Relaxed structures: Fdd2 Ba3P4(010) on P63/mmc MoTe2(0001)

2 cells of Ba3P4(010) on 8 of MoTe2(0001), with [001] along [1-100]; the film is strained by −0.7% and −4.3% in the plane and +2.2% along its normal. The learned potential PET-MAD placed the film on the substrate, for up to three pairs of terminations. DFT then relaxed up to 6 Å on each side of the interface, with the rest of the substrate held and the rest of the film rigid, and the same atoms of each slab alone.

The interface (30 Ba, 32 Mo, 40 P and 64 Te atoms), relaxed in r2SCAN+rVV10:
166
Lattice="0 6.1415 0 -14.1833 0 0 0 0 64" pbc="T T F"
Te -12.415 1.024 7.218
Te -8.869 1.024 7.218
Te -5.324 1.024 7.218
Te -1.778 1.024 7.218
Te -10.642 4.094 7.218
Te -7.097 4.094 7.218
Te -3.551 4.094 7.218
Te -0.005 4.094 7.218
Mo -10.644 2.048 9.007
Mo -7.099 2.048 9.007
Mo -3.553 2.048 9.007
Mo -0.007 2.048 9.007
Mo -12.417 5.119 9.007
Mo -8.871 5.119 9.007
Mo -5.326 5.119 9.007
Mo -1.78 5.119 9.007
Te -12.416 1.024 10.801
Te -8.87 1.024 10.801
Te -5.325 1.024 10.801
Te -1.779 1.024 10.801
Te -10.643 4.094 10.801
Te -7.098 4.094 10.801
Te -3.552 4.094 10.801
Te -0.006 4.094 10.801
Te -10.637 2.047 14.279
Te -7.092 2.047 14.279
Te -3.546 2.047 14.279
Te 0 2.047 14.279
Te -12.41 5.118 14.279
Te -8.865 5.118 14.279
Te -5.319 5.118 14.279
Te -1.773 5.118 14.279
Mo -12.41 1.024 16.074
Mo -8.865 1.024 16.074
Mo -5.319 1.024 16.074
Mo -1.773 1.024 16.074
Mo -10.637 4.094 16.074
Mo -7.092 4.094 16.074
Mo -3.546 4.094 16.074
Mo 0 4.094 16.074
Te -10.637 2.047 17.869
Te -7.092 2.047 17.869
Te -3.546 2.047 17.869
Te 0 2.047 17.869
Te -12.41 5.118 17.869
Te -8.865 5.118 17.869
Te -5.319 5.118 17.869
Te -1.773 5.118 17.869
Te -12.41 1.024 21.398
Te -8.865 1.024 21.398
Te -5.319 1.024 21.398
Te -1.773 1.024 21.398
Te -10.637 4.094 21.398
Te -7.092 4.094 21.398
Te -3.546 4.094 21.398
Te 0 4.094 21.398
Mo -10.637 2.047 23.194
Mo -7.092 2.047 23.194
Mo -3.546 2.047 23.194
Mo 0 2.047 23.194
Mo -12.41 5.118 23.194
Mo -8.865 5.118 23.194
Mo -5.319 5.118 23.194
Mo -1.773 5.118 23.194
Te -12.41 1.024 24.989
Te -8.865 1.024 24.989
Te -5.319 1.024 24.989
Te -1.773 1.024 24.989
Te -10.637 4.094 24.989
Te -7.092 4.094 24.989
Te -3.546 4.094 24.989
Te 0 4.094 24.989
Te -8.851 5.133 28.444
Te -10.629 2.074 28.454
Te -7.065 2.061 28.457
Te -3.544 2.053 28.513
Te -0.014 2.075 28.463
Te -12.433 5.141 28.461
Te -5.313 5.128 28.488
Te -1.773 5.125 28.497
Mo -8.832 1.035 30.233
Mo -12.427 1.063 30.24
Mo -10.64 4.141 30.24
Mo -5.34 1.022 30.298
Mo -1.739 1.026 30.286
Mo -14.178 4.093 30.293
Mo -7.103 4.096 30.261
Mo -3.546 4.121 30.294
Te -3.539 2.026 32.044
Te -10.617 2.092 31.986
Te -8.876 5.147 32.048
Te -12.4 5.156 32.038
Te -14.156 2.059 32.103
Te -7.105 2.063 32.085
Te -5.354 5.122 32.087
Te -1.755 5.126 32.099
Ba -10.882 0.508 35.06
Ba -3.724 3.755 35.054
P -4.898 0.677 35.287
P -12.046 3.584 35.273
P -13.154 2.293 36.64
Ba -7.148 2.336 36.65
P -1.243 2.319 36.591
P -8.325 5.438 36.577
P -6.054 5.452 36.552
Ba -0.038 5.337 36.726
P -9.476 0.643 37.949
P -2.381 3.689 37.964
Ba -3.575 0.69 38.188
Ba -10.658 3.751 38.179
Ba -0.076 2.253 39.714
Ba -7.165 5.338 39.688
P -5.928 2.211 39.876
P -13.01 5.276 39.873
P -4.81 0.837 41.217
P -11.902 3.907 41.217
Ba -10.748 0.799 41.271
P -2.552 0.813 41.326
P -9.644 3.884 41.326
Ba -3.657 3.87 41.271
P -1.431 2.178 42.671
P -8.523 5.249 42.671
Ba -7.295 2.235 42.819
Ba -0.203 5.305 42.819
Ba -3.751 0.7 44.375
Ba -10.842 3.771 44.375
P -12.069 0.643 44.529
P -4.978 3.714 44.529
P -6.104 2.345 45.865
Ba -0.115 2.331 45.928
P -13.196 5.416 45.865
Ba -7.206 5.402 45.928
P -8.363 2.366 45.981
P -1.272 5.437 45.981
P -2.38 0.666 47.322
P -9.472 3.737 47.322
Ba -10.705 0.719 47.472
Ba -3.613 3.79 47.472
Ba -7.159 2.256 49.033
Ba -0.068 5.327 49.033
P -13.013 2.203 49.184
P -5.922 5.274 49.184
P -11.902 0.837 50.526
P -4.81 3.907 50.526
P -9.644 0.813 50.635
Ba -3.657 0.799 50.58
Ba -10.748 3.87 50.58
P -2.552 3.884 50.635
P -8.523 2.182 51.975
P -1.431 5.252 51.975
Ba -0.172 2.259 52.158
Ba -7.263 5.33 52.158
Ba -10.884 0.659 53.681
Ba -3.792 3.73 53.681
P -4.95 0.626 53.937
P -12.042 3.696 53.937
Ba -7.381 2.298 55
Ba -0.289 5.369 55
P -13.204 2.344 55.321
P -1.28 2.366 55.288
P -8.372 5.437 55.288
P -6.112 5.415 55.321
P -9.524 0.616 56.634
P -2.433 3.686 56.634
Ba -3.549 0.591 56.79
Ba -10.641 3.661 56.79

The strained slab of Fdd2 Ba3P4(010) alone (30 Ba and 40 P atoms), relaxed in r2SCAN+rVV10:
70
Lattice="0 6.1415 0 -14.1833 0 0 0 0 35.84" pbc="T T F"
Ba -10.881 0.604 7.032
Ba -3.789 3.674 7.032
P -4.922 0.634 7.227
P -12.014 3.706 7.227
P -1.241 2.33 8.523
P -8.332 5.402 8.522
P -13.159 2.368 8.564
P -6.067 5.439 8.563
Ba -7.078 2.304 8.812
Ba -14.17 5.375 8.812
P -9.501 0.618 9.894
P -2.41 3.688 9.895
Ba -3.578 0.672 10.152
Ba -10.669 3.743 10.152
Ba -0.092 2.277 11.683
Ba -7.184 5.348 11.682
P -5.92 2.219 11.881
P -13.011 5.29 11.881
P -4.808 0.839 13.209
P -11.9 3.91 13.209
Ba -10.746 0.802 13.264
P -2.55 0.815 13.319
P -9.642 3.886 13.319
Ba -3.654 3.872 13.264
P -1.429 2.18 14.664
P -8.521 5.251 14.664
Ba -7.293 2.237 14.811
Ba -0.201 5.308 14.811
Ba -3.749 0.703 16.368
Ba -10.84 3.774 16.368
P -12.067 0.646 16.521
P -4.976 3.717 16.521
P -6.102 2.348 17.857
Ba -0.112 2.334 17.92
P -13.194 5.418 17.857
Ba -7.204 5.405 17.92
P -8.361 2.369 17.973
P -1.269 5.439 17.973
P -2.378 0.669 19.315
P -9.47 3.74 19.315
Ba -10.703 0.722 19.465
Ba -3.611 3.792 19.465
Ba -7.157 2.259 21.025
Ba -0.066 5.33 21.025
P -13.011 2.206 21.177
P -5.92 5.277 21.177
P -11.9 0.839 22.518
P -4.808 3.91 22.518
P -9.642 0.815 22.628
Ba -3.654 0.802 22.573
Ba -10.746 3.872 22.573
P -2.55 3.886 22.628
P -8.521 2.184 23.968
P -1.429 5.255 23.968
Ba -0.17 2.262 24.15
Ba -7.261 5.333 24.15
Ba -10.882 0.661 25.673
Ba -3.79 3.732 25.673
P -4.948 0.628 25.929
P -12.04 3.699 25.929
Ba -7.379 2.301 26.992
Ba -0.287 5.371 26.992
P -13.202 2.346 27.313
P -1.278 2.369 27.281
P -8.37 5.439 27.281
P -6.11 5.417 27.313
P -9.522 0.618 28.627
P -2.431 3.689 28.627
Ba -3.547 0.593 28.783
Ba -10.639 3.664 28.783
